Relaxed crystal structures

Rb3Ca2Cl7 (I4/mmm), relaxed in r2SCAN+rVV10:
{"group": "I4/mmm", "cell": {"a": 5.309, "c": 26.853}, "sites": [["Rb", "2a", 0, 0, 0], ["Rb", "4e", 0, 0, 0.1816], ["Ca", "4e", 0, 0, 0.3995], ["Cl", "2b", 0, 0, 0.5], ["Cl", "4e", 0, 0, 0.3003], ["Cl", "8g", 0, 0.5, 0.0963]]}

Li3Ca2Cl7 (P-1), relaxed in r2SCAN+rVV10:
{"group": "P-1", "cell": {"a": 6.544, "b": 6.575, "c": 6.537, "alpha": 100.19, "beta": 96.41, "gamma": 98.39}, "sites": [["Li", "1a", 0, 0, 0], ["Li", "2i", 0.3065, 0.1326, 0.5711], ["Ca", "2i", 0.1647, 0.575, 0.2784], ["Cl", "1h", 0.5, 0.5, 0.5], ["Cl", "2i", 0.3681, 0.939, 0.2348], ["Cl", "2i", 0.1878, 0.3214, 0.9095], ["Cl", "2i", 0.9533, 0.2128, 0.3644]]}

Li3Cd2Cl7 (P-1), relaxed in r2SCAN+rVV10:
{"group": "P-1", "cell": {"a": 6.409, "b": 6.419, "c": 6.418, "alpha": 99.46, "beta": 98.82, "gamma": 98.77}, "sites": [["Li", "1a", 0, 0, 0], ["Li", "2i", 0.3089, 0.145, 0.5673], ["Cd", "2i", 0.1538, 0.5767, 0.2776], ["Cl", "1h", 0.5, 0.5, 0.5], ["Cl", "2i", 0.3586, 0.9308, 0.2283], ["Cl", "2i", 0.1996, 0.3348, 0.9208], ["Cl", "2i", 0.9511, 0.2174, 0.3635]]}

Li3Ge2Cl7 (P-1), relaxed in r2SCAN+rVV10:
{"group": "P-1", "cell": {"a": 6.408, "b": 6.62, "c": 6.487, "alpha": 98.92, "beta": 98.28, "gamma": 99.07}, "sites": [["Li", "1a", 0, 0, 0], ["Li", "2i", 0.2955, 0.16, 0.5677], ["Ge", "2i", 0.1511, 0.6119, 0.289], ["Cl", "1h", 0.5, 0.5, 0.5], ["Cl", "2i", 0.3537, 0.9324, 0.2326], ["Cl", "2i", 0.1938, 0.3063, 0.9063], ["Cl", "2i", 0.9268, 0.203, 0.3764]]}

Na3Ge2Cl7 (P1), relaxed in r2SCAN+rVV10:
{"group": "P1", "cell": {"a": 6.856, "b": 6.873, "c": 7.057, "alpha": 100.2, "beta": 102.5, "gamma": 100.11}, "sites": [["Na", "1a", 0.571, 0.28, 0.14], ["Na", "1a", 0.3082, 0.1657, 0.5712], ["Na", "1a", 0.7271, 0.8513, 0.4595], ["Ge", "1a", 0.151, 0.6133, 0.2939], ["Ge", "1a", 0.8915, 0.4162, 0.7318], ["Cl", "1a", 0.5306, 0.4907, 0.4944], ["Cl", "1a", 0.3548, 0.9142, 0.2386], ["Cl", "1a", 0.686, 0.1205, 0.7919], ["Cl", "1a", 0.2173, 0.3422, 0.9065], ["Cl", "1a", 0.8179, 0.6537, 0.118], ["Cl", "1a", 0.9171, 0.2231, 0.4119], ["Cl", "1a", 0.1209, 0.7904, 0.6066]]}

Na3Sn2Cl7 (P1), relaxed in r2SCAN+rVV10:
{"group": "P1", "cell": {"a": 6.982, "b": 6.831, "c": 7.493, "alpha": 102.12, "beta": 103.08, "gamma": 99.02}, "sites": [["Na", "1a", 0.571, 0.28, 0.14], ["Na", "1a", 0.3161, 0.1914, 0.5817], ["Na", "1a", 0.7291, 0.8843, 0.4636], ["Sn", "1a", 0.1524, 0.609, 0.2902], ["Sn", "1a", 0.8959, 0.476, 0.754], ["Cl", "1a", 0.5315, 0.5174, 0.4969], ["Cl", "1a", 0.3618, 0.9496, 0.2561], ["Cl", "1a", 0.6867, 0.1416, 0.7921], ["Cl", "1a", 0.2416, 0.3699, 0.908], ["Cl", "1a", 0.7874, 0.6644, 0.1336], ["Cl", "1a", 0.9229, 0.2522, 0.4248], ["Cl", "1a", 0.1199, 0.8211, 0.6072]]}

Na3Pb2Cl7 (C2/m), relaxed in r2SCAN+rVV10:
{"group": "C2/m", "cell": {"a": 12.968, "b": 3.991, "c": 11.783, "beta": 106.2}, "sites": [["Na", "2a", 0, 0, 0], ["Na", "4i", 0.1133, 0, 0.4327], ["Pb", "4i", 0.3085, 0, 0.2032], ["Cl", "4i", 0.0307, 0, 0.7839], ["Cl", "4i", 0.3436, 0, 0.9553], ["Cl", "4i", 0.2644, 0, 0.6452], ["Cl", "2d", 0, 0.5, 0.5]]}

Na3Pb2Cl7 (Cm), relaxed in r2SCAN+rVV10:
{"group": "Cm", "cell": {"a": 13.011, "b": 3.999, "c": 11.809, "beta": 106.05}, "sites": [["Na", "2a", 0, 0, 0], ["Na", "2a", 0.0974, 0, 0.4333], ["Na", "2a", 0.8678, 0, 0.5711], ["Pb", "2a", 0.311, 0, 0.2263], ["Pb", "2a", 0.693, 0, 0.8171], ["Cl", "2a", 0.0255, 0, 0.7798], ["Cl", "2a", 0.9627, 0, 0.2131], ["Cl", "2a", 0.3431, 0, 0.9566], ["Cl", "2a", 0.6538, 0, 0.0477], ["Cl", "2a", 0.2473, 0, 0.644], ["Cl", "2a", 0.7168, 0, 0.357], ["Cl", "2a", 0.4608, 0, 0.4675]]}

Li3Sn2Cl7 (Cm), relaxed in PBEsol:
{"group": "Cm", "cell": {"a": 12.197, "b": 3.852, "c": 11.2, "beta": 106.33}, "sites": [["Li", "2a", 0, 0, 0], ["Li", "2a", 0.099, 0, 0.4396], ["Li", "2a", 0.8589, 0, 0.5748], ["Sn", "2a", 0.3232, 0, 0.2382], ["Sn", "2a", 0.685, 0, 0.8184], ["Cl", "2a", 0.0094, 0, 0.7796], ["Cl", "2a", 0.9808, 0, 0.2186], ["Cl", "2a", 0.3445, 0, 0.9586], ["Cl", "2a", 0.6405, 0, 0.0434], ["Cl", "2a", 0.2473, 0, 0.6313], ["Cl", "2a", 0.7253, 0, 0.3681], ["Cl", "2a", 0.4731, 0, 0.4757]]}

Na3Pb2Cl7 (Cm), relaxed in PBEsol:
{"group": "Cm", "cell": {"a": 13.214, "b": 3.991, "c": 11.783, "beta": 106.16}, "sites": [["Na", "2a", 0, 0, 0], ["Na", "2a", 0.0947, 0, 0.4325], ["Na", "2a", 0.8663, 0, 0.5722], ["Pb", "2a", 0.309, 0, 0.2266], ["Pb", "2a", 0.6941, 0, 0.8198], ["Cl", "2a", 0.0301, 0, 0.7798], ["Cl", "2a", 0.9568, 0, 0.2121], ["Cl", "2a", 0.3412, 0, 0.9569], ["Cl", "2a", 0.6547, 0, 0.0478], ["Cl", "2a", 0.245, 0, 0.6451], ["Cl", "2a", 0.716, 0, 0.3555], ["Cl", "2a", 0.4555, 0, 0.4632]]}

Li3Sr2Cl7 (C2/m), relaxed in PBEsol:
{"group": "C2/m", "cell": {"a": 12.114, "b": 3.922, "c": 11.128, "beta": 106.97}, "sites": [["Li", "2a", 0, 0, 0], ["Li", "4i", 0.1093, 0, 0.4345], ["Sr", "4i", 0.3121, 0, 0.2121], ["Cl", "2d", 0, 0.5, 0.5], ["Cl", "4i", 0.0128, 0, 0.7822], ["Cl", "4i", 0.258, 0, 0.6312], ["Cl", "4i", 0.3478, 0, 0.9525]]}

Li3Ge2Cl7 (P1), relaxed in r2SCAN+rVV10:
{"group": "P1", "cell": {"a": 6.299, "b": 3.91, "c": 11.203, "alpha": 90.55, "beta": 106.03, "gamma": 72.44}, "sites": [["Li", "1a", 0, 0, 0], ["Li", "1a", 0.2116, 1.0215, 0.4392], ["Li", "1a", 0.6948, 0.2384, 0.5939], ["Ge", "1a", 0.6879, 0.8167, 0.2666], ["Ge", "1a", 0.3635, 0.2579, 0.8424], ["Cl", "1a", 0.0304, 1.029, 0.7836], ["Cl", "1a", 0.96, 0.0889, 0.2208], ["Cl", "1a", 0.6716, 0.7322, 0.954], ["Cl", "1a", 0.274, 0.378, 0.0411], ["Cl", "1a", 0.4954, 0.8369, 0.63], ["Cl", "1a", 0.4766, 0.3245, 0.3659], ["Cl", "1a", 0.9627, 0.627, 0.472]]}

Li3Ge2Cl7 (P1), relaxed in PBEsol:
{"group": "P1", "cell": {"a": 6.316, "b": 3.799, "c": 11.152, "alpha": 91.11, "beta": 105.94, "gamma": 72.38}, "sites": [["Li", "1a", 0, 0, 0], ["Li", "1a", 0.215, -0.0059, 0.4406], ["Li", "1a", 0.7037, 0.2289, 0.5925], ["Ge", "1a", 0.6844, 0.7766, 0.2658], ["Ge", "1a", 0.3705, 0.2578, 0.8445], ["Cl", "1a", 0.0401, 0.0048, 0.7848], ["Cl", "1a", 0.9539, 0.0871, 0.2227], ["Cl", "1a", 0.6784, 0.7023, 0.9579], ["Cl", "1a", 0.2798, 0.3664, 0.0458], ["Cl", "1a", 0.4959, 0.8383, 0.6348], ["Cl", "1a", 0.4717, 0.3319, 0.3677], ["Cl", "1a", 0.9561, 0.6159, 0.4739]]}

Li3Sn2Cl7 (P1), relaxed in r2SCAN+rVV10:
{"group": "P1", "cell": {"a": 6.418, "b": 3.903, "c": 11.314, "alpha": 90.23, "beta": 105.93, "gamma": 72.33}, "sites": [["Li", "1a", 0, 0, 0], ["Li", "1a", 0.2044, -0.079, 0.4399], ["Li", "1a", 0.7077, 0.1659, 0.5803], ["Sn", "1a", 0.6613, 0.6924, 0.2455], ["Sn", "1a", 0.3651, 0.2862, 0.8218], ["Cl", "1a", 0.0134, 0.0059, 0.7796], ["Cl", "1a", 0.9707, 0.0328, 0.2196], ["Cl", "1a", 0.6877, 0.6784, 0.9571], ["Cl", "1a", 0.2767, 0.3667, 0.0404], ["Cl", "1a", 0.4988, 0.7729, 0.6287], ["Cl", "1a", 0.4615, 0.2883, 0.3684], ["Cl", "1a", 0.9578, 0.5428, 0.4753]]}
